Relaxed structures: VNi6In

One point defect at a time was put into VNi6In: Ni-on-V antisite; In-on-Ni antisite (next to 8 Ni and 4 V). The perfect cell has 32 atoms. Its lattice was held, and the atoms relaxed.

A neutral Ni-on-V antisite in VNi6In (P4/mmm), 32-atom cell, spin-polarized, relaxed in r2SCAN:
{"group": "I4/mmm", "cell": {"a": 7.219, "c": 14.355}, "sites": [["In", "4d", 0, 0.5, 0.25], ["In", "4e", 0, 0, 0.2496], ["Ni", "2a", 0, 0, 0], ["Ni", "8f", 0.25, 0.25, 0.25], ["Ni", "8h", 0.2486, 0.2486, 0.5], ["Ni", "16n", 0, 0.2504, 0.1148], ["Ni", "16n", 0, 0.2506, 0.3841], ["V", "2b", 0, 0, 0.5], ["V", "4c", 0, 0.5, 0]]}

A neutral Ni-on-V antisite in VNi6In (P4/mmm), 32-atom cell, spin-polarized, relaxed in PBEsol:
{"group": "I4/mmm", "cell": {"a": 7.192, "c": 14.328}, "sites": [["In", "4d", 0, 0.5, 0.25], ["In", "4e", 0, 0, 0.2492], ["Ni", "2a", 0, 0, 0], ["Ni", "8f", 0.25, 0.25, 0.25], ["Ni", "8h", 0.2485, 0.2485, 0.5], ["Ni", "16n", 0, 0.2503, 0.3839], ["Ni", "16n", 0, 0.2506, 0.1148], ["V", "2b", 0, 0, 0.5], ["V", "4c", 0, 0.5, 0]]}

A neutral In-on-Ni antisite (next to 8 Ni and 4 V) in VNi6In (P4/mmm), 32-atom cell, relaxed in r2SCAN:
{"group": "I4/mmm", "cell": {"a": 7.219, "c": 14.355}, "sites": [["In", "2b", 0, 0, 0.5], ["In", "8f", 0.25, 0.25, 0.25], ["Ni", "2a", 0, 0, 0], ["Ni", "4c", 0, 0.5, 0], ["Ni", "4d", 0, 0.5, 0.25], ["Ni", "4e", 0, 0, 0.2509], ["Ni", "16n", 0, 0.2488, 0.117], ["Ni", "16n", 0, 0.261, 0.382], ["V", "8h", 0.2368, 0.2368, 0]]}

A neutral In-on-Ni antisite (next to 8 Ni and 4 V) in VNi6In (P4/mmm), 32-atom cell, relaxed in PBEsol:
{"group": "I4/mmm", "cell": {"a": 7.192, "c": 14.328}, "sites": [["In", "2b", 0, 0, 0.5], ["In", "8f", 0.25, 0.25, 0.25], ["Ni", "2a", 0, 0, 0], ["Ni", "4c", 0, 0.5, 0], ["Ni", "4d", 0, 0.5, 0.25], ["Ni", "4e", 0, 0, 0.251], ["Ni", "16n", 0, 0.2488, 0.1172], ["Ni", "16n", 0, 0.2606, 0.3818], ["V", "8h", 0.237, 0.237, 0]]}
